Relaxed point defects in YMn2Si2 (I4/mmm)

Each is one defect in a periodic cell, named by the atoms that it adds and removes. Nearby atoms may have rearranged, and its site needn't be the most stable one. Unless it was free, the lattice is the bulk crystal's, which may come from another functional.

One Y vacancy (Mn32Si32Y15), relaxed in r2SCAN:
79
Lattice="7.7646 7.7646 0 -7.7646 0 -10.4861 -15.5291 15.5291 -20.9722" pbc="T T T"
Si -19.407 15.529 -27.446
Si -15.529 19.407 -27.446
Y -17.471 17.471 -26.225
Si -15.529 15.529 -24.991
Si -11.647 19.411 -24.98
Mn -15.529 13.589 -23.599
Mn -17.469 15.529 -23.599
Mn -13.589 15.529 -23.599
Mn -15.529 17.469 -23.599
Mn -11.652 17.472 -23.59
Mn -13.586 19.407 -23.59
Mn -9.707 19.416 -23.59
Mn -11.642 21.351 -23.59
Si -13.611 13.611 -22.197
Si -13.611 17.448 -22.197
Si -9.707 17.471 -22.204
Si -9.683 21.375 -22.197
Y -15.529 11.659 -20.972
Y -11.659 15.529 -20.972
Si -13.587 9.706 -19.741
Si -13.611 13.611 -19.748
Si -9.706 13.587 -19.741
Si -9.706 17.471 -19.741
Mn -13.583 7.765 -18.356
Mn -11.642 9.707 -18.354
Mn -9.707 11.642 -18.354
Mn -13.586 11.652 -18.354
Mn -11.652 13.586 -18.354
Mn -7.765 13.583 -18.356
Mn -9.71 15.529 -18.356
Mn -7.765 17.475 -18.356
Si -11.651 7.765 -16.96
Si -11.647 11.647 -16.965
Si -7.765 11.651 -16.96
Si -7.765 15.529 -16.976
Y -9.707 5.822 -15.718
Y -9.707 9.707 -15.718
Y -5.822 9.707 -15.718
Y -9.707 13.587 -15.739
Y -5.822 13.587 -15.739
Y -5.822 17.471 -15.739
Si -7.765 7.765 -14.482
Si -7.765 11.642 -14.498
Si -3.882 11.647 -14.494
Si -3.878 15.529 -14.498
Mn -7.765 5.819 -13.102
Mn -5.819 7.765 -13.102
Mn -7.765 9.71 -13.102
Mn -3.878 9.707 -13.104
Mn -1.943 11.642 -13.104
Mn -5.822 11.652 -13.104
Mn -3.887 13.586 -13.104
Mn -1.946 15.529 -13.102
Si -5.823 5.823 -11.717
Si -5.823 9.707 -11.717
Si -1.918 9.683 -11.711
Si -1.942 13.587 -11.717
Y -7.765 3.87 -10.486
Y -7.765 7.765 -10.486
Y -3.87 7.765 -10.486
Y -3.882 11.647 -10.486
Si -5.846 1.918 -9.261
Si -5.823 5.823 -9.255
Si -1.918 5.846 -9.261
Si -1.918 9.683 -9.261
Mn -3.887 1.943 -7.868
Mn -5.822 3.878 -7.868
Mn -1.943 3.887 -7.868
Mn -3.878 5.822 -7.868
Mn 0 5.825 -7.858
Mn -1.94 7.765 -7.858
Mn 1.94 7.765 -7.858
Mn 0 9.704 -7.858
Si -3.882 3.882 -6.479
Si 0 7.765 -6.466
Y 1.942 5.822 -5.232
Si 0 3.887 -4.012
Si 3.878 7.765 -4.012
Y 3.882 3.882 0

One Mn vacancy (Mn31Si32Y16, net moment 1.1 μB), relaxed in r2SCAN:
79
Lattice="7.7646 7.7646 0 -7.7646 0 -10.4861 -15.5291 15.5291 -20.9722" pbc="T T T"
Mn -21.318 15.495 -28.837
Mn -19.406 17.47 -28.841
Mn -17.468 19.409 -28.837
Mn -15.529 21.348 -28.833
Si -15.529 19.415 -27.451
Si -19.385 15.537 -27.438
Y -17.462 17.47 -26.215
Y -13.596 17.47 -26.215
Si -15.529 15.53 -24.981
Si -11.655 19.41 -24.979
Mn -17.468 11.639 -23.606
Mn -15.529 13.577 -23.605
Mn -13.596 15.532 -23.581
Mn -11.658 17.47 -23.582
Si -13.589 13.58 -22.208
Si -13.605 17.47 -22.183
Si -9.705 17.47 -22.206
Si -9.705 21.345 -22.208
Y -15.529 7.773 -20.972
Y -15.529 11.639 -20.972
Y -11.653 15.532 -20.967
Si -13.585 9.706 -19.737
Si -13.596 13.561 -19.75
Si -9.698 13.615 -19.75
Si -9.709 17.47 -19.737
Mn -11.652 9.706 -18.355
Mn -9.74 11.681 -18.351
Mn -11.647 13.588 -18.351
Mn -9.703 15.532 -18.351
Mn -5.826 15.532 -18.351
Mn -7.765 17.47 -18.351
Mn -5.826 19.409 -18.351
Mn -7.765 13.593 -18.346
Si -11.673 7.772 -16.952
Si -11.673 11.639 -16.952
Si -7.765 11.614 -17.008
Si -7.765 15.526 -16.965
Y -9.707 9.706 -15.746
Y -9.702 13.582 -15.734
Y -5.827 13.582 -15.734
Si -7.765 7.781 -14.518
Si -7.765 11.63 -14.518
Si -3.875 11.646 -14.493
Si -3.89 15.53 -14.493
Mn -7.765 5.834 -13.119
Mn -9.703 7.772 -13.12
Mn -5.826 7.772 -13.12
Mn -7.765 9.706 -13.11
Mn -3.872 9.706 -13.096
Mn -5.826 11.639 -13.12
Mn -1.934 11.644 -13.095
Mn -3.882 13.588 -13.108
Si -5.825 5.831 -11.722
Si -5.825 9.706 -11.72
Si -1.924 9.706 -11.697
Si -1.94 13.596 -11.722
Y -3.889 3.879 -10.481
Y -3.876 7.768 -10.481
Y 0 7.763 -10.469
Y -3.876 11.644 -10.481
Y 0 11.648 -10.469
Si -5.831 5.85 -9.264
Si -1.933 5.797 -9.264
Si -5.856 1.941 -9.208
Si -1.909 9.706 -9.208
Mn -5.789 3.917 -7.865
Mn -3.882 5.823 -7.865
Mn -1.976 7.73 -7.865
Si -3.856 3.874 -6.465
Si 0 7.797 -6.521
Y 1.942 9.706 -5.26
Y -1.938 5.83 -5.248
Y 1.938 5.83 -5.248
Si 0 3.881 -4.009
Si 3.89 7.766 -4.007
Mn 0 1.941 -2.619
Mn 1.934 3.88 -2.609
Mn 3.882 5.823 -2.622
Mn 5.831 7.767 -2.609

One Si vacancy (Mn32Si31Y16, net moment 4.2 μB), relaxed in r2SCAN:
79
Lattice="7.7646 7.7646 0 -7.7646 0 -10.4861 -15.5291 15.5291 -20.9722" pbc="T T T"
Mn -21.356 15.529 -28.856
Mn -15.529 21.356 -28.856
Si -19.409 15.529 -27.43
Si -15.529 19.409 -27.43
Y -17.469 13.589 -26.212
Y -13.589 17.469 -26.212
Si -15.529 15.529 -24.982
Si -11.647 19.411 -24.981
Mn -17.47 11.641 -23.6
Mn -15.529 13.588 -23.596
Mn -17.47 15.529 -23.596
Mn -13.588 15.529 -23.596
Mn -15.529 17.47 -23.596
Mn -11.641 17.47 -23.6
Si -13.585 13.585 -22.22
Si -13.585 17.473 -22.22
Si -9.704 17.469 -22.205
Si -9.709 21.349 -22.22
Y -15.529 11.638 -20.98
Y -15.529 15.529 -20.984
Y -11.638 15.529 -20.98
Y -7.765 15.529 -20.956
Y -11.647 19.411 -20.984
Si -13.566 13.566 -19.775
Si -13.59 9.704 -19.733
Si -9.704 13.59 -19.733
Si -9.704 17.468 -19.733
Mn -13.578 7.765 -18.344
Mn -11.642 9.711 -18.346
Mn -9.711 11.642 -18.346
Mn -13.583 11.651 -18.346
Mn -11.651 13.583 -18.346
Mn -7.765 13.578 -18.344
Mn -9.715 15.529 -18.344
Mn -7.765 17.48 -18.344
Si -11.647 11.647 -16.953
Si -7.765 15.529 -16.969
Si -11.649 7.765 -16.944
Si -7.765 11.649 -16.944
Y -9.707 5.822 -15.711
Y -9.707 9.707 -15.711
Y -5.822 9.707 -15.711
Y -5.824 13.589 -15.726
Si -7.765 7.765 -14.486
Si -3.882 11.647 -14.495
Si -7.765 11.651 -14.495
Si -3.886 15.529 -14.495
Mn -9.705 3.888 -13.114
Mn -7.765 5.822 -13.115
Mn -9.707 7.765 -13.115
Mn -5.822 7.765 -13.115
Mn -7.765 9.707 -13.115
Mn -3.888 9.705 -13.114
Mn -5.824 11.641 -13.114
Mn -3.877 13.589 -13.114
Si -5.825 5.825 -11.719
Si -5.825 9.704 -11.719
Si -1.944 9.709 -11.734
Si -1.94 13.589 -11.719
Y -7.765 3.891 -10.493
Y -3.891 7.765 -10.493
Y -3.882 11.647 -10.498
Si -5.801 1.964 -9.288
Si -1.964 5.801 -9.288
Si -1.964 9.728 -9.288
Si -5.825 5.825 -9.247
Mn -3.887 1.946 -7.86
Mn -5.818 3.878 -7.86
Mn -1.946 3.887 -7.86
Mn -3.878 5.818 -7.86
Mn -1.938 7.765 -7.884
Mn 0 9.702 -7.884
Si -3.882 3.882 -6.467
Y -1.94 1.94 -5.24
Y 1.942 5.822 -5.225
Si 0 3.878 -4.008
Si 3.886 7.765 -4.008
Mn 1.941 3.888 -2.627
Mn 3.877 5.824 -2.627
